Relaxed surfaces of Zr4O (R-3)

Miller indices refer to the conventional cell with roughly a = 5.7 Å, c = 31.1 Å. A slab's termination, or an adsorbate's site, needn't be the most stable one. Unless it was free, the lattice is the bulk crystal's, which may come from another functional.

A (0001) slab (3 O and 12 Zr atoms), relaxed in r2SCAN with the first 8 atoms held:
15
Lattice="5.6528 0 0 -2.8264 4.8955 0 0 0 24.0631" pbc="T T F"
Zr 1.9 0.01 6.327
Zr 4.694 1.64 6.327
Zr 1.885 3.245 6.327
O 2.826 1.632 7.585
Zr 3.8 0.038 8.821
Zr 0.96 1.586 8.821
Zr 3.72 3.272 8.821
O 0 0 10.128
Zr 1.861 0.011 11.485
Zr 4.712 1.606 11.485
Zr 1.906 3.278 11.485
Zr 3.747 0.043 13.98
Zr 0.99 1.629 13.98
Zr 3.742 3.224 13.98
O 2.826 1.632 14.943

A (0001) slab with H added as an adsorbate (1 H, 9 O and 36 Zr atoms), relaxed in r2SCAN with the first 21 atoms held:
46
Lattice="0 9.791 0 -8.4793 4.8955 0 0 0 24.0631" pbc="T T F"
O -2.826 1.632 6.655
O -5.653 6.527 6.655
O 0 6.527 6.655
Zr -1.914 3.225 7.617
Zr -4.729 4.94 7.617
Zr -7.489 6.521 7.617
Zr -1.836 6.521 7.617
Zr -4.74 8.121 7.617
Zr -7.556 9.836 7.617
Zr -1.903 9.836 7.617
Zr -4.663 11.417 7.617
Zr -7.566 13.016 7.617
Zr -0.927 1.616 10.117
Zr -3.762 3.285 10.117
Zr -6.616 4.89 10.117
Zr -0.963 4.89 10.117
Zr -3.754 6.512 10.117
Zr -6.589 8.18 10.117
Zr -0.936 8.18 10.117
Zr -3.79 9.786 10.117
Zr -6.58 11.407 10.117
O 0 0 11.458
O -2.822 4.9 11.466
O -5.652 9.786 11.464
Zr -1.935 3.275 12.773
Zr -4.666 4.936 12.796
Zr -7.526 6.461 12.804
Zr -1.875 6.483 12.801
Zr -4.766 8.176 12.793
Zr -7.486 9.832 12.804
Zr -1.845 9.834 12.774
Zr -4.692 11.37 12.774
Zr -7.59 13.054 12.755
O -2.824 1.632 14.008
O -5.653 6.523 14.036
O -8.474 11.425 14.045
Zr -0.944 4.871 15.235
Zr -0.905 8.197 15.248
Zr -0.974 1.66 15.28
Zr -3.753 3.241 15.276
Zr -6.593 4.842 15.279
Zr -3.797 6.536 15.293
Zr -6.602 8.121 15.291
Zr -3.761 9.795 15.267
Zr -6.578 11.465 15.273
H -7.564 13.019 16.284

A (0001) slab with H added as an adsorbate (1 H, 9 O and 36 Zr atoms), relaxed in r2SCAN with the first 21 atoms held:
46
Lattice="0 9.791 0 -8.4793 4.8955 0 0 0 24.0631" pbc="T T F"
O -2.826 1.632 6.655
O -5.653 6.527 6.655
O 0 6.527 6.655
Zr -1.914 3.225 7.617
Zr -4.729 4.94 7.617
Zr -7.489 6.521 7.617
Zr -1.836 6.521 7.617
Zr -4.74 8.121 7.617
Zr -7.556 9.836 7.617
Zr -1.903 9.836 7.617
Zr -4.663 11.417 7.617
Zr -7.566 13.016 7.617
Zr -0.927 1.616 10.117
Zr -3.762 3.285 10.117
Zr -6.616 4.89 10.117
Zr -0.963 4.89 10.117
Zr -3.754 6.512 10.117
Zr -6.589 8.18 10.117
Zr -0.936 8.18 10.117
Zr -3.79 9.786 10.117
Zr -6.58 11.407 10.117
O -2.831 4.898 11.462
O -5.649 9.794 11.462
O 0 9.786 11.462
Zr -1.934 3.286 12.787
Zr -4.68 4.942 12.781
Zr -7.531 6.473 12.786
Zr -1.88 6.471 12.793
Zr -4.762 8.184 12.793
Zr -7.493 9.823 12.787
Zr -1.838 9.823 12.793
Zr -4.686 11.373 12.781
Zr -7.593 13.058 12.781
O -2.818 1.63 14.023
O -5.656 6.536 14.023
O -0.007 6.521 14.023
Zr -0.985 1.682 15.289
Zr -3.784 3.266 15.256
Zr -6.59 4.882 15.256
Zr -0.878 4.907 15.289
Zr -3.783 6.533 15.277
Zr -6.618 8.097 15.289
Zr -0.941 8.144 15.278
Zr -3.757 9.801 15.277
Zr -6.586 11.435 15.256
H -0.001 3.263 16.296

A (0001) slab with H added as an adsorbate (1 H, 9 O and 36 Zr atoms), relaxed in r2SCAN with the first 21 atoms held:
46
Lattice="0 9.791 0 -8.4793 4.8955 0 0 0 24.0631" pbc="T T F"
O -2.826 1.632 6.655
O -5.653 6.527 6.655
O 0 6.527 6.655
Zr -1.914 3.225 7.617
Zr -4.729 4.94 7.617
Zr -7.489 6.521 7.617
Zr -1.836 6.521 7.617
Zr -4.74 8.121 7.617
Zr -7.556 9.836 7.617
Zr -1.903 9.836 7.617
Zr -4.663 11.417 7.617
Zr -7.566 13.016 7.617
Zr -0.927 1.616 10.117
Zr -3.762 3.285 10.117
Zr -6.616 4.89 10.117
Zr -0.963 4.89 10.117
Zr -3.754 6.512 10.117
Zr -6.589 8.18 10.117
Zr -0.936 8.18 10.117
Zr -3.79 9.786 10.117
Zr -6.58 11.407 10.117
O 0.001 -0.001 11.462
O -2.826 4.896 11.462
O -5.654 9.791 11.462
Zr -1.941 3.286 12.793
Zr -4.673 4.935 12.777
Zr -7.521 6.475 12.777
Zr -1.872 6.476 12.785
Zr -4.764 8.172 12.777
Zr -7.498 9.828 12.785
Zr -1.837 9.829 12.793
Zr -4.702 11.363 12.793
Zr -7.588 13.07 12.785
O -2.826 1.632 13.987
O -5.653 6.527 14.01
O 0 6.527 14.013
Zr -0.976 1.654 15.293
Zr -3.771 3.223 15.293
Zr -6.59 4.911 15.271
Zr -0.922 4.908 15.273
Zr -3.784 6.524 15.271
Zr -6.585 8.147 15.271
Zr -0.942 8.136 15.273
Zr -3.732 9.809 15.293
Zr -6.615 11.434 15.273
H -2.826 1.632 16.429
